Relaxed surfaces of Cu2CdGeTeSe3 (Cm)

Miller indices refer to the conventional cell with roughly a = 8.4 Å, b = 8.4 Å, c = 7.1 Å, beta = 125.9°. A slab's termination, or an adsorbate's site, needn't be the most stable one. Unless it was free, the lattice is the bulk crystal's, which may come from another functional.

A (001) slab (4 Cd, 8 Cu, 4 Ge, 12 Se and 4 Te atoms), relaxed in r2SCAN+rVV10 with the first 10 atoms held:
32
Lattice="5.8519 0 0 -0.0199 5.8518 0 0 0 36.8659" pbc="T T F"
Ge 4.372 1.474 15.523
Cd 1.329 4.507 15.482
Se 5.689 0.163 17.052
Te 2.93 2.912 17.127
Cu 1.262 1.504 18.433
Cu 4.333 4.585 18.433
Se -0.004 3.155 19.645
Se 2.677 5.845 19.645
Cd 4.21 1.636 21.103
Ge 1.382 4.455 21.144
Cu 1.496 1.42 8.318
Se 0.07 3.152 8.367
Se 2.904 5.545 8.369
Cd 4.323 1.516 9.803
Ge 1.478 4.359 9.909
Se 2.807 3.026 11.417
Te 0.044 5.795 11.525
Cu 1.473 1.616 12.813
Cu 4.22 4.372 12.806
Se 2.985 0.178 14.027
Se 5.662 2.869 14.027
Te 5.817 0.044 22.745
Se 2.691 3.137 22.676
Cu 4.12 4.489 24.037
Cu 1.356 1.714 24.072
Se 2.878 0.267 25.266
Se 5.545 2.994 25.264
Ge 4.274 1.572 26.749
Cd 1.293 4.535 26.787
Se 5.771 0.451 28.245
Te 2.745 2.794 28.488
Cu 4.303 4.615 28.463
